Relaxed point defects in Lu3Al5O12 (Ia-3d)

Each is one defect in a periodic cell, named by the atoms that it adds and removes. Nearby atoms may have rearranged, and its site needn't be the most stable one. Unless it was free, the lattice is the bulk crystal's, which may come from another functional.

One O vacancy (Al20Lu12O47), relaxed in r2SCAN:
79
Lattice="5.9488 5.9488 -5.9488 5.9488 5.9488 5.9488 5.9488 -5.9488 5.9488" pbc="T T T"
O 7.149 3.586 -3.324
Lu 7.438 5.938 -2.96
O 9.279 4.754 -2.353
O 5.591 5.34 -1.797
Lu 5.94 2.989 -1.489
O 8.309 2.621 -1.191
O 3.6 3.322 -1.191
O 9.532 8.568 -1.199
O 7.726 6.307 -0.62
O 11.282 4.184 -0.361
Al 5.948 0.002 0.006
Lu 2.974 1.493 0.015
Al 8.931 1.49 0.007
Lu 8.921 4.467 -0.001
Al 8.921 7.439 0.004
Al 11.883 11.872 -0.01
O 6.568 4.175 0.349
O 11.274 10.104 0.339
O 5.327 1.78 0.356
O 1.748 -0.348 0.647
O 7.727 0.36 0.617
O 10.12 6.308 0.62
O 9.561 2.633 1.194
Al 5.953 2.977 1.485
Lu 11.898 3.04 1.499
Al 11.899 8.923 1.49
O 5.608 -0.624 1.784
O 12.249 5.336 1.778
O 9.28 -1.188 2.348
O 3.332 1.196 2.352
O 8.571 4.757 2.353
O 7.152 2.361 2.616
O 4.755 3.594 2.62
O 10.698 8.303 2.619
Al 10.496 0.064 2.833
Al 8.927 -2.962 2.978
Al 4.471 0 2.974
Lu 7.47 0.001 2.981
Al 2.976 2.973 2.972
Al 8.93 2.975 2.977
Al 7.435 5.952 2.972
Lu 10.403 5.961 2.983
Al 13.383 5.954 2.98
Al 14.873 8.916 2.978
O 13.08 2.336 3.308
O 10.704 3.619 3.338
O 7.148 -2.367 3.351
O 9.296 1.203 3.574
O 14.511 4.748 3.591
O 8.56 7.148 3.609
O 5.6 0.63 4.17
O 6.304 5.334 4.171
O 12.244 6.569 4.173
Al 5.945 -2.987 4.479
Lu 5.95 2.961 4.456
Al 11.894 2.967 4.46
O 8.301 3.336 4.756
O 7.733 -0.345 5.328
O 10.105 5.601 5.349
O 16.067 6.294 5.333
O 11.276 1.783 5.604
O 12.518 4.168 5.592
O 6.521 -4.182 5.662
Al 8.931 -1.481 5.94
Al 5.951 0.013 5.943
Al 11.893 0.003 5.936
Lu 8.939 1.488 5.932
Al 8.907 4.465 5.964
Lu 14.863 4.461 5.958
O 6.573 1.78 6.305
O 10.124 -0.353 6.569
O 8.304 -2.609 7.143
O 14.248 2.619 7.152
O 9.54 3.33 7.151
Lu 11.901 2.977 7.444
O 12.25 0.619 7.725
O 8.573 1.193 8.305
Lu 10.409 -0.007 8.912
O 10.704 2.348 9.285
